Relaxed structures from a DFT study of Al(CH3)3Cl adsorbed on Mo(321)

They can include metastable forms and reference structures, such as a clean host or a free molecule. Learned potentials proposed many of the starting structures, and made any amorphous part.

A slab (AlC3ClH9Mo66), relaxed in rev-vdW-DF2 with the first 30 atoms held:
80
Lattice="9.9571 0 0 -1.9914 11.1768 0 0 0 27.5" pbc="T T F"
Mo 0 0 6
Mo 7.966 1.863 6
Mo 5.974 3.726 6
Mo 3.983 5.588 6
Mo 1.991 7.451 6
Mo 0 9.314 6
Mo 2.987 0.532 6.841
Mo 0.996 2.395 6.841
Mo 8.961 4.258 6.841
Mo 6.97 6.121 6.841
Mo 4.978 7.983 6.841
Mo 2.987 9.846 6.841
Mo 5.974 1.065 7.683
Mo 3.983 2.927 7.683
Mo 1.991 4.79 7.683
Mo 0 6.653 7.683
Mo 7.966 8.516 7.683
Mo 5.974 10.379 7.683
Mo 8.961 1.597 8.525
Mo 6.97 3.46 8.525
Mo 4.978 5.322 8.525
Mo 2.987 7.185 8.525
Mo 0.996 9.048 8.525
Mo -0.996 10.911 8.525
Mo 3.983 0.266 9.366
Mo 1.991 2.129 9.366
Mo 0 3.992 9.366
Mo 7.966 5.854 9.366
Mo 5.974 7.717 9.366
Mo 3.983 9.58 9.366
Mo 6.985 0.809 10.209
Mo 4.993 2.68 10.228
Mo 3.014 4.522 10.228
Mo 1.016 6.38 10.23
Mo -0.984 8.24 10.211
Mo 6.979 10.117 10.205
Mo 2.01 8.755 11.028
Mo 0.026 1.313 11.056
Mo 8.004 3.185 11.069
Mo 6.01 5.052 11.09
Mo 4.027 6.883 11.075
Mo 0.031 10.619 11.051
Mo 4.982 9.331 11.839
Mo 3.024 1.845 11.9
Mo 1.04 3.71 11.901
Mo -0.958 5.597 11.918
Mo 6.984 7.458 11.901
Mo 3.006 11.171 11.872
Mo 7.993 9.816 12.732
Mo 7.969 0.516 12.766
Mo 5.993 2.327 12.758
Mo 2.008 6.091 12.788
Mo -0.011 7.957 12.78
Mo 4.011 4.239 12.86
Mo 2.965 8.546 13.431
Mo 0.95 1.074 13.464
Mo 8.919 2.963 13.472
Mo 6.955 4.807 13.493
Mo 5.026 6.77 13.548
Mo 0.976 10.403 13.464
Mo 3.945 1.5 14.229
Mo 1.917 3.355 14.236
Mo -0.01 5.232 14.278
Mo 6.025 9.077 14.315
Mo 3.945 10.846 14.264
Mo 7.965 7.296 14.382
C 5.151 4.968 14.949
H 4.327 4.201 15.083
H 6.043 4.496 15.454
H 4.843 5.818 15.613
Al 3.868 8.444 15.866
C 7.392 8.741 16.12
H -1.488 8.956 16.238
H 6.926 9.768 16.181
Cl -0.812 6.163 16.343
H 7.039 8.184 17
C 3.679 7.768 17.706
H 2.81 7.093 17.773
H 4.572 7.207 18.027
H 3.525 8.592 18.419

A slab (AlC3ClH9Mo66), relaxed in rev-vdW-DF2 with the first 30 atoms held:
80
Lattice="9.9571 0 0 -1.9914 11.1768 0 0 0 27.5" pbc="T T F"
Mo 0 0 6
Mo 7.966 1.863 6
Mo 5.974 3.726 6
Mo 3.983 5.588 6
Mo 1.991 7.451 6
Mo 0 9.314 6
Mo 2.987 0.532 6.841
Mo 0.996 2.395 6.841
Mo 8.961 4.258 6.841
Mo 6.97 6.121 6.841
Mo 4.978 7.983 6.841
Mo 2.987 9.846 6.841
Mo 5.974 1.065 7.683
Mo 3.983 2.927 7.683
Mo 1.991 4.79 7.683
Mo 0 6.653 7.683
Mo 7.966 8.516 7.683
Mo 5.974 10.379 7.683
Mo 8.961 1.597 8.525
Mo 6.97 3.46 8.525
Mo 4.978 5.322 8.525
Mo 2.987 7.185 8.525
Mo 0.996 9.048 8.525
Mo -0.996 10.911 8.525
Mo 3.983 0.266 9.366
Mo 1.991 2.129 9.366
Mo 0 3.992 9.366
Mo 7.966 5.854 9.366
Mo 5.974 7.717 9.366
Mo 3.983 9.58 9.366
Mo 6.992 0.797 10.213
Mo 5 2.657 10.214
Mo 3.01 4.522 10.227
Mo 1.014 6.381 10.218
Mo -0.976 8.236 10.204
Mo 6.985 10.106 10.209
Mo 0.033 1.316 11.052
Mo 7.999 3.18 11.069
Mo 6.014 5.041 11.09
Mo 4.025 6.895 11.068
Mo 2.03 8.745 11.064
Mo 0.036 10.615 11.057
Mo 3.018 1.834 11.896
Mo 1.017 3.711 11.905
Mo -0.962 5.597 11.931
Mo 6.99 7.437 11.932
Mo 4.987 9.3 11.862
Mo 3.028 11.148 11.894
Mo 3.985 4.224 12.732
Mo 7.995 9.835 12.704
Mo 7.989 0.511 12.767
Mo 5.983 2.352 12.757
Mo 2.006 6.109 12.773
Mo 0.024 7.979 12.787
Mo 0.961 1.084 13.464
Mo 8.918 2.948 13.476
Mo 6.952 4.76 13.492
Mo 2.997 8.53 13.493
Mo 0.976 10.407 13.469
Mo 4.986 6.729 13.577
Mo 3.941 1.534 14.216
Mo 1.955 3.395 14.205
Mo -0.006 5.298 14.238
Mo 3.994 10.852 14.228
Mo 5.956 9.046 14.301
Mo 8.006 7.306 14.352
Cl 5.185 4.904 15.425
H 7.296 10.087 15.837
H -1.264 9.052 15.932
C 7.587 9.021 16.009
H -0.922 6.369 16.105
Al 6.152 6.97 16.249
C 8.037 6.153 16.599
H 7.944 5.062 16.693
H 7.338 8.796 17.063
H 8.22 6.589 17.6
H 4.067 7.102 17.718
C 5.137 7.279 17.906
H 5.24 8.308 18.283
H 5.458 6.592 18.706

A slab (AlC3ClH9Mo66), relaxed in rev-vdW-DF2 with the first 30 atoms held:
80
Lattice="9.9571 0 0 -1.9914 11.1768 0 0 0 27.5" pbc="T T F"
Mo 0 0 6
Mo 7.966 1.863 6
Mo 5.974 3.726 6
Mo 3.983 5.588 6
Mo 1.991 7.451 6
Mo 0 9.314 6
Mo 2.987 0.532 6.841
Mo 0.996 2.395 6.841
Mo 8.961 4.258 6.841
Mo 6.97 6.121 6.841
Mo 4.978 7.983 6.841
Mo 2.987 9.846 6.841
Mo 5.974 1.065 7.683
Mo 3.983 2.927 7.683
Mo 1.991 4.79 7.683
Mo 0 6.653 7.683
Mo 7.966 8.516 7.683
Mo 5.974 10.379 7.683
Mo 8.961 1.597 8.525
Mo 6.97 3.46 8.525
Mo 4.978 5.322 8.525
Mo 2.987 7.185 8.525
Mo 0.996 9.048 8.525
Mo -0.996 10.911 8.525
Mo 3.983 0.266 9.366
Mo 1.991 2.129 9.366
Mo 0 3.992 9.366
Mo 7.966 5.854 9.366
Mo 5.974 7.717 9.366
Mo 3.983 9.58 9.366
Mo 6.977 0.792 10.224
Mo 4.996 2.667 10.207
Mo 2.999 4.54 10.213
Mo 1.016 6.389 10.21
Mo -0.984 8.255 10.213
Mo 6.988 10.1 10.241
Mo 0.034 1.299 11.064
Mo 7.999 3.159 11.063
Mo 6.007 5.032 11.057
Mo 4.019 6.907 11.068
Mo 2.036 8.775 11.066
Mo 0.031 10.627 11.078
Mo 4.988 0.027 11.896
Mo 2.991 1.862 11.855
Mo 1.028 3.725 11.881
Mo -0.96 5.555 11.888
Mo 7.006 7.427 11.897
Mo 5.015 9.331 11.905
Mo 4.002 4.229 12.747
Mo -0.009 7.951 12.736
Mo 7.96 0.511 12.784
Mo 5.951 2.355 12.781
Mo 2.024 6.116 12.823
Mo 7.966 9.825 12.841
Mo 1.019 1.156 13.493
Mo 8.898 2.903 13.468
Mo 6.933 4.813 13.469
Mo 4.971 6.671 13.489
Mo 3.001 8.586 13.476
Mo 0.989 10.372 13.508
Mo 1.969 3.459 14.224
Mo -0.052 5.237 14.218
Mo 3.985 1.663 14.285
Mo 7.98 7.099 14.257
Mo 5.958 8.935 14.265
Mo 3.987 10.868 14.395
C -0.854 10.681 15.008
Al 1.074 7.596 15.157
H -1.607 9.874 15.196
H 0.087 10.304 15.505
H 0.815 0.382 15.629
C 5.255 10.071 16.142
H 6.103 9.329 16.308
Cl 4.863 0.875 16.375
H 5.673 11.028 16.498
H 4.482 9.726 16.845
C 1.23 7.95 17.103
H 1.973 8.737 17.307
H 0.264 8.268 17.525
H 1.543 7.036 17.632

A slab (AlC3ClH9Mo66), relaxed in rev-vdW-DF2 with the first 30 atoms held:
80
Lattice="9.9571 0 0 -1.9914 11.1768 0 0 0 27.5" pbc="T T F"
Mo 0 0 6
Mo 7.966 1.863 6
Mo 5.974 3.726 6
Mo 3.983 5.588 6
Mo 1.991 7.451 6
Mo 0 9.314 6
Mo 2.987 0.532 6.841
Mo 0.996 2.395 6.841
Mo 8.961 4.258 6.841
Mo 6.97 6.121 6.841
Mo 4.978 7.983 6.841
Mo 2.987 9.846 6.841
Mo 5.974 1.065 7.683
Mo 3.983 2.927 7.683
Mo 1.991 4.79 7.683
Mo 0 6.653 7.683
Mo 7.966 8.516 7.683
Mo 5.974 10.379 7.683
Mo 8.961 1.597 8.525
Mo 6.97 3.46 8.525
Mo 4.978 5.322 8.525
Mo 2.987 7.185 8.525
Mo 0.996 9.048 8.525
Mo -0.996 10.911 8.525
Mo 3.983 0.266 9.366
Mo 1.991 2.129 9.366
Mo 0 3.992 9.366
Mo 7.966 5.854 9.366
Mo 5.974 7.717 9.366
Mo 3.983 9.58 9.366
Mo 6.992 0.791 10.218
Mo 5.002 2.651 10.217
Mo 3.007 4.513 10.219
Mo 1.019 6.38 10.216
Mo -0.974 8.251 10.213
Mo 6.992 10.106 10.214
Mo 0.045 1.308 11.067
Mo 8.008 3.168 11.063
Mo 6.007 5.036 11.075
Mo 4.026 6.887 11.071
Mo 2.033 8.757 11.068
Mo 0.046 10.622 11.071
Mo 3.031 1.837 11.899
Mo 1.015 3.715 11.9
Mo -0.98 5.586 11.87
Mo 7.004 7.438 11.909
Mo 5.018 9.28 11.908
Mo 3.023 11.161 11.909
Mo 3.99 4.227 12.747
Mo 7.993 0.512 12.767
Mo 5.99 2.374 12.788
Mo 1.993 6.104 12.754
Mo 0.017 7.954 12.765
Mo 7.995 9.838 12.77
Mo 0.989 1.092 13.477
Mo 8.937 2.96 13.457
Mo 6.981 4.818 13.453
Mo 2.951 8.534 13.463
Mo 0.977 10.418 13.491
Mo 4.938 6.66 13.553
Mo 1.959 3.42 14.213
Mo 7.987 7.165 14.225
Mo 5.965 9.037 14.221
Mo 3.971 10.881 14.227
Mo 4.044 1.555 14.312
Mo 0.007 5.345 14.289
H 3.658 6.228 15.42
H 4.861 2.946 15.78
H 5.366 5.707 15.883
C 4.379 6.047 16.26
H 3.267 2.129 16.37
Cl 1.22 4.477 16.408
C 4.177 2.722 16.64
H 4.51 6.984 16.82
Al 3.581 4.538 17.297
H 4.744 2.131 17.376
C 3.176 4.745 19.203
H 2.627 5.678 19.407
H 2.574 3.91 19.593
H 4.106 4.781 19.794

A slab (AlC3ClH9Mo66), relaxed in rev-vdW-DF2 with the first 30 atoms held:
80
Lattice="9.9571 0 0 -1.9914 11.1768 0 0 0 27.5" pbc="T T F"
Mo 0 0 6
Mo 7.966 1.863 6
Mo 5.974 3.726 6
Mo 3.983 5.588 6
Mo 1.991 7.451 6
Mo 0 9.314 6
Mo 2.987 0.532 6.841
Mo 0.996 2.395 6.841
Mo 8.961 4.258 6.841
Mo 6.97 6.121 6.841
Mo 4.978 7.983 6.841
Mo 2.987 9.846 6.841
Mo 5.974 1.065 7.683
Mo 3.983 2.927 7.683
Mo 1.991 4.79 7.683
Mo 0 6.653 7.683
Mo 7.966 8.516 7.683
Mo 5.974 10.379 7.683
Mo 8.961 1.597 8.525
Mo 6.97 3.46 8.525
Mo 4.978 5.322 8.525
Mo 2.987 7.185 8.525
Mo 0.996 9.048 8.525
Mo -0.996 10.911 8.525
Mo 3.983 0.266 9.366
Mo 1.991 2.129 9.366
Mo 0 3.992 9.366
Mo 7.966 5.854 9.366
Mo 5.974 7.717 9.366
Mo 3.983 9.58 9.366
Mo 6.993 0.793 10.217
Mo 5 2.655 10.215
Mo 3.011 4.518 10.221
Mo 1.016 6.379 10.217
Mo -0.976 8.242 10.213
Mo 6.993 10.113 10.213
Mo 0.043 1.304 11.069
Mo 8.012 3.17 11.069
Mo 6.016 5.034 11.066
Mo 4.019 6.894 11.063
Mo 2.031 8.764 11.08
Mo 0.044 10.613 11.066
Mo 3.027 1.827 11.915
Mo 1.033 3.718 11.908
Mo -0.96 5.575 11.915
Mo 6.97 7.449 11.853
Mo 5.013 9.298 11.883
Mo 3.021 11.16 11.909
Mo 0.006 7.959 12.744
Mo 7.978 0.507 12.766
Mo 6.002 2.385 12.766
Mo 4.008 4.238 12.771
Mo 2.012 6.105 12.789
Mo 7.971 9.808 12.758
Mo 0.96 1.095 13.457
Mo 8.942 2.965 13.483
Mo 6.954 4.818 13.458
Mo 4.976 6.698 13.468
Mo 2.993 8.542 13.465
Mo 0.955 10.377 13.558
Mo 3.981 1.582 14.222
Mo 1.973 3.446 14.233
Mo 3.972 10.908 14.208
Mo 0.025 5.28 14.288
Mo 7.963 7.161 14.252
Mo 6.057 8.995 14.296
H 0.709 9.016 15.478
H -0.123 10.643 15.723
H 7.074 10.079 15.901
C 0.359 9.772 16.224
Cl -0.892 6.468 16.415
H 6.385 8.448 16.529
C 7.009 9.347 16.749
H 1.223 10.117 16.81
Al -1.063 8.86 17.289
H 6.473 9.879 17.555
C -0.755 8.45 19.181
H 0.232 7.991 19.346
H 8.442 7.763 19.586
H -0.793 9.37 19.787
